Computed properties of LuMn6Se8 (Fm-3m)

LuMn6Se8 was built from LuCu6O8 (Fm-3m; itself a constructed crystal) by replacing O by Se, then replacing Cu by Mn.

Method
The geometry is from PBEsol (our DFT code, 420 eV cutoff) under symmetry constraints. Values from the hybrid HSE06 (our DFT code) and the machine-learned potential PET-OMat-S follow a separate relaxation.

Computing times, on virtual CPUs of a shared AMD EPYC server
Method | k-points | One run
PBEsol (our DFT code) | 5×5×5 | 96 s on 1 CPU
r2SCAN (our DFT code) | 5×5×5 | 60 s on 2 CPUs
HSE06 (our DFT code) | 5×5×5 | 91 s on 16 CPUs
PET-OMat-S | n/a | 1 s on 1 CPU
PBEsol+DMFT (w2dynamics) | 6×6×6 | not given
One run is the wall time to compute the 15-atom cell from scratch, at fixed geometry with those k-points, plus any analysis of its bands, orbitals and charges, which differs between methods. DMFT's k-points and times are for primitive cells, which can have fewer atoms, and one run covers its bands and all the iterations of its loop.

The formation energy's elemental references include antiferromagnetic fcc Mn. HSE06 tends to make a metal's bands too wide and its moments too large, so a GGA is often nearer to measurement. Bulk LuMn6Se8 was computed with parallel spins. At its relaxed geometry under PBEsol, the lower of two antiparallel starts ends about 85 meV per magnetic atom lower, so the moment, gap and stability given are not the ground state's.

Structure
The crystal is cubic (Fm-3m). Its primitive cell in fractional coordinates:
a, b, c = 8.409, 8.409, 8.409 Å; α, β, γ = 60°, 60°, 60°
Se 0.1415 0.1415 0.1415
Se 0.8585 0.8585 0.8585
Se 0.4244 0.8585 0.8585
Se 0.5756 0.1415 0.1415
Se 0.1415 0.1415 0.5756
Se 0.8585 0.8585 0.4244
Se 0.8585 0.4244 0.8585
Se 0.1415 0.5756 0.1415
Mn 0.5 0 0
Mn 0.5 0 0.5
Mn 0 0.5 0.5
Mn 0 0.5 0
Mn 0.5 0.5 0
Mn 0 0 0.5
Lu 0 0 0

Properties
Property | PBEsol | HSE06 | PET-OMat-S
Formation energy (eV/atom) | −0.216 | −0.846 | −0.413
Spin moment per atom (μB) | 1.69 | 1.93 | n/a
Volume per atom (Å³) | 28.03 | 31.40 | 29.73
Bulk modulus (GPa) | 41 | n/a | 37

It has no band gap in PBEsol, and the states at the Fermi level are mainly Mn d. It has none in HSE06 either. r2SCAN-L in the program VASP has no result, as it failed a test of convergence. Dynamical mean-field theory (PBEsol+DMFT in w2dynamics; U = 6 eV and J = 0.76 eV on Mn d; a static U of 3 eV on Se p; no 4f states) describes the paramagnet at 600 K. Such results depend on U and J, and some true Mott insulators stay metals. The paramagnet is a bad metal, in which d electrons of Mn scatter too strongly to form quasiparticles, so it has no mass enhancement. It has unscreened d moments of up to 4.3 μB.

Stability
At 0 K, PBEsol finds no imaginary vibration at the zone centre.